Relaxed surfaces of MgB2 (P6/mmm)

Miller indices refer to the conventional cell with roughly a = 3.1 Å, c = 3.5 Å. A slab's termination, or an adsorbate's site, needn't be the most stable one. Unless it was free, the lattice is the bulk crystal's, which may come from another functional.

A (0001) slab with C added as an adsorbate (24 B, 1 C and 12 Mg atoms), relaxed in RPBE with the first 26 atoms held:
37
Lattice="3.0962 5.3627 0 -3.0962 5.3627 0 0 0 24.9924" pbc="T T F"
Mg 0 0 6.107
Mg 0 5.363 6.107
B 0 1.794 7.687
B 0 3.568 7.687
B -1.548 4.409 7.674
B 1.548 4.409 7.674
B -1.548 6.317 7.674
B 1.548 6.317 7.674
B 0 7.157 7.687
B 0 8.931 7.687
Mg 0 0 9.46
Mg -1.548 2.681 9.451
Mg 1.548 2.681 9.451
Mg 0 5.363 9.46
B 0 1.797 11.247
B 0 3.566 11.247
B -1.548 4.478 11.245
B 1.548 4.478 11.245
B -1.548 6.247 11.245
B 1.548 6.247 11.245
B 0 7.16 11.247
B 0 8.929 11.247
Mg 0 0 13.041
Mg -1.548 2.681 13.033
Mg 1.548 2.681 13.033
Mg 0 5.363 13.041
B 0 1.889 14.586
B 0 3.684 14.745
B -1.56 4.431 14.82
B 1.56 4.431 14.82
B 0 8.912 14.865
B -1.63 6.183 15.065
B 1.63 6.183 15.066
B 0 7.086 15.092
C -0.001 1.122 15.929
Mg -1.474 2.725 16.518
Mg 1.474 2.725 16.518

A (0001) slab with C added as an adsorbate (24 B, 1 C and 12 Mg atoms), relaxed in RPBE with the first 26 atoms held:
37
Lattice="3.0962 5.3627 0 -3.0962 5.3627 0 0 0 24.9924" pbc="T T F"
Mg 0 0 6.107
Mg 0 5.363 6.107
B 0 1.794 7.687
B 0 3.568 7.687
B -1.548 4.409 7.674
B 1.548 4.409 7.674
B -1.548 6.317 7.674
B 1.548 6.317 7.674
B 0 7.157 7.687
B 0 8.931 7.687
Mg 0 0 9.46
Mg -1.548 2.681 9.451
Mg 1.548 2.681 9.451
Mg 0 5.363 9.46
B 0 1.797 11.247
B 0 3.566 11.247
B -1.548 4.478 11.245
B 1.548 4.478 11.245
B -1.548 6.247 11.245
B 1.548 6.247 11.245
B 0 7.16 11.247
B 0 8.929 11.247
Mg 0 0 13.041
Mg -1.548 2.681 13.033
Mg 1.548 2.681 13.033
Mg 0 5.363 13.041
B -1.441 6.332 14.652
B 1.527 6.222 14.782
B 0.082 7.195 14.768
B -0.043 8.957 14.827
B -0.014 1.686 14.931
B 1.515 4.465 14.862
B -0.01 3.629 15.059
B -1.622 4.548 15.072
C -2.165 5.903 15.91
Mg -1.506 7.961 16.547
Mg 1.544 7.981 16.504

A (10-11) slab with C added as an adsorbate (24 B, 1 C and 12 Mg atoms), relaxed in RPBE with the first 18 atoms held:
37
Lattice="4.6443 4.4548 0 -4.6443 4.4548 0 0 0 21.4575" pbc="T T F"
B -3.096 5.107 6.072
B 0 5.107 6.072
B 3.096 5.107 6.072
Mg 0 2.678 6.223
Mg -1.548 7.133 6.223
Mg 1.548 7.133 6.223
B 0 0.208 6.416
B -1.548 4.662 6.416
B 1.548 4.662 6.416
B -1.548 3.631 8.042
B 1.548 3.631 8.042
B 0 8.085 8.042
Mg -3.096 5.665 8.461
Mg 0 5.665 8.461
Mg 3.096 5.665 8.461
B -3.096 3.18 8.718
B 0 3.18 8.718
B 3.096 3.18 8.718
B -0.015 2.103 10.19
B -1.533 6.558 10.19
B 1.548 6.534 10.262
Mg -1.532 4.059 10.506
Mg 1.548 4.054 10.494
Mg -0.016 8.514 10.506
B 1.548 1.61 10.833
B -1.538 1.605 10.94
B -0.01 6.06 10.94
B -3.096 5.074 12.174
B -0.057 4.932 12.554
B 3.154 4.932 12.555
Mg 0.006 2.506 12.683
Mg 1.548 6.69 12.731
Mg -1.554 6.961 12.683
B 1.548 4.387 12.947
B -4.512 4.504 13.037
B -1.68 4.504 13.037
C -3.096 4.284 13.553

A (10-11) slab (24 B and 12 Mg atoms), relaxed in RPBE with the first 18 atoms held:
36
Lattice="4.6443 4.4548 0 -4.6443 4.4548 0 0 0 21.4575" pbc="T T F"
B -3.096 5.107 6.072
B 0 5.107 6.072
B 3.096 5.107 6.072
Mg 0 2.678 6.223
Mg -1.548 7.133 6.223
Mg 1.548 7.133 6.223
B 0 0.208 6.416
B -1.548 4.662 6.416
B 1.548 4.662 6.416
B -1.548 3.631 8.042
B 1.548 3.631 8.042
B 0 8.085 8.042
Mg -3.096 5.665 8.461
Mg 0 5.665 8.461
Mg 3.096 5.665 8.461
B -3.096 3.18 8.718
B 0 3.18 8.718
B 3.096 3.18 8.718
B 0 2.104 10.235
B -1.548 6.559 10.235
B 1.548 6.558 10.236
Mg -1.549 4.076 10.489
Mg 1.548 4.077 10.49
Mg 0.001 8.531 10.489
B -1.547 1.651 10.906
B 1.548 1.651 10.902
B -0.001 6.105 10.906
B -3.096 5.059 12.532
B 0 5.061 12.539
B 3.096 5.061 12.539
Mg 0.001 2.594 12.714
Mg -1.549 7.049 12.714
Mg 1.548 7.044 12.71
B 0.001 0.174 12.873
B -1.548 4.628 12.873
B 1.548 4.622 12.881

A (10-13) slab with C added as an adsorbate (28 B, 1 C and 14 Mg atoms), relaxed in RPBE with the first 22 atoms held:
43
Lattice="6.1924 0 0 1.5481 8.7956 0 0 0 21.1885" pbc="T T F"
Mg 1.547 4.099 6.051
Mg 4.643 4.099 6.051
B 2.3 7.887 6.214
B 3.89 7.888 6.215
B 5.396 7.887 6.214
B 6.986 7.888 6.215
B 1.547 6.358 6.977
B 4.643 6.358 6.977
Mg 3.096 1.371 7.154
Mg 6.192 1.371 7.154
B 3.095 5.536 7.31
B 6.191 5.536 7.31
B 3.096 3.814 7.933
B 6.193 3.814 7.933
B 1.548 2.97 8.256
B 4.644 2.97 8.256
Mg 3.095 7.774 8.53
Mg 6.192 7.774 8.53
B 1.548 1.311 9.106
B 4.645 1.311 9.106
Mg 1.548 5.33 9.344
Mg 4.644 5.33 9.344
B 6.207 0.534 9.569
B 3.093 0.552 9.559
Mg 6.184 2.87 10.148
Mg 3.065 2.856 10.387
B 1.559 7.698 10.423
B 4.641 7.694 10.401
B 3.114 6.833 10.783
B 6.185 6.93 10.762
B 6.194 5.266 11.225
Mg 1.566 0.393 11.51
Mg 4.645 0.447 11.481
B 3.108 5.134 11.452
B 1.494 4.399 11.631
B 4.725 4.31 11.674
B 1.094 2.839 12.416
B 5.332 2.759 12.462
B 6.264 4.197 12.562
C 2.394 2.044 12.712
Mg 4.68 6.547 12.698
Mg 1.528 6.556 12.713
B 3.781 2.331 12.832

A (10-13) slab (28 B and 14 Mg atoms), relaxed in RPBE with the first 22 atoms held:
42
Lattice="6.1924 0 0 1.5481 8.7956 0 0 0 21.1885" pbc="T T F"
Mg 1.547 4.099 6.051
Mg 4.643 4.099 6.051
B 2.3 7.887 6.214
B 3.89 7.888 6.215
B 5.396 7.887 6.214
B 6.986 7.888 6.215
B 1.547 6.358 6.977
B 4.643 6.358 6.977
Mg 3.096 1.371 7.154
Mg 6.192 1.371 7.154
B 3.095 5.536 7.31
B 6.191 5.536 7.31
B 3.096 3.814 7.933
B 6.193 3.814 7.933
B 1.548 2.97 8.256
B 4.644 2.97 8.256
Mg 3.095 7.774 8.53
Mg 6.192 7.774 8.53
B 1.548 1.311 9.106
B 4.645 1.311 9.106
Mg 1.548 5.33 9.344
Mg 4.644 5.33 9.344
B 6.188 0.529 9.553
B 3.098 0.557 9.569
Mg 6.192 2.817 10.101
Mg 3.096 2.874 10.384
B 1.548 7.691 10.406
B 4.643 7.702 10.416
B 3.094 6.878 10.756
B 6.193 6.897 10.78
B 6.194 5.227 11.396
B 3.097 5.251 11.421
Mg 1.542 0.463 11.514
Mg 4.648 0.462 11.535
B 1.58 4.395 11.721
B 4.611 4.393 11.725
B 1.438 2.798 12.273
B 4.76 2.798 12.274
B 6.194 3.775 12.337
B 6.196 2.127 12.607
Mg 1.57 6.713 12.706
Mg 4.622 6.709 12.708
